Crystal record: SrLaAg2Sn2 (P-3m1)

SrLaAg2Sn2 was derived from SrLaAg2Ge2 (P-3m1; itself a constructed crystal) by replacing Ge by Sn.

The geometry is from r2SCAN (500 eV cutoff) under symmetry constraints. Values from the hybrid HSE06 follow a separate relaxation.

Computing times, on virtual CPUs of a shared AMD EPYC server
Method | k-points | One run
r2SCAN | 10×10×5 | 70 s on 1 CPU
r2SCAN+SOC | 10×10×5 | 72 s on 2 CPUs
HISS+SOC | 8×8×4 | 3.2 min on 16 CPUs
HSE06 | 8×8×4 | 71 s on 6 CPUs
One run is the wall time to compute the 6-atom cell from scratch, at fixed geometry with those k-points, plus any analysis of its bands, orbitals and charges, which differs between methods.

A machine-learned potential finds that this structure, once disturbed, distorts and gains at least 13 meV per atom. The plasma energy is the unscreened one, from the bands' slopes on the Fermi surface, which was sampled on a fine grid of its own, and not on the k-mesh. It is not the plasmon's energy, which is shifted by transitions between bands. Among metals that have been measured, Drude fits to optical data mostly come within 10% of such values for simple and noble metals. They are up to about 40% lower for transition metals and their compounds, and lower still for strongly correlated ones. The mean over directions is a root mean square. The product ρλ of resistivity and mean free path follows from the Fermi surface alone, which was sampled on a fine grid of its own, and not on the k-mesh. It assumes one mean free path λ for all electrons, and gives neither ρ nor λ by itself. The smaller it is, the less resistivity a thin film's or wire's surfaces add. As a guide to real films it is rough: among metals that have been measured, fits to resistivity against thickness match it for some, and are larger for most, at times tenfold. The mean over directions is a harmonic one. HSE06 tends to make a metal's bands too wide and its moments too large, so a GGA is often nearer to measurement.

The crystal is trigonal (P-3m1). Its primitive cell in JSON:
{"lattice_angstrom": [[4.8316, 0.0, 0.0], [-2.4158, 4.1843, 0.0], [0.0, 0.0, 8.2485]], "species": ["Sn", "Sn", "Sr", "Ag", "Ag", "La"], "fractional": [[0.3333, 0.6667, 0.7274], [0.6667, 0.3333, 0.2726], [0.0, 0.0, 0.0], [0.3333, 0.6667, 0.2603], [0.6667, 0.3333, 0.7397], [0.0, 0.0, 0.5]]}

Property | r2SCAN | HSE06
Formation energy (eV/atom) | −0.631 | −0.631
Volume per atom (Å³) | 27.79 | 27.90
Drude plasma energy (mean over directions), in eV | 3.05 | n/a
Resistivity times mean free path, ρλ (mean over directions), in 10⁻¹⁶ Ω m² | 24.4 | n/a

It has no band gap in r2SCAN. It has none in HISS+SOC or HSE06 either.

At 0 K, PBEsol in a DFT program finds a vibration that is very soft or unstable, though HSE06 finds no imaginary vibration at the zone centre.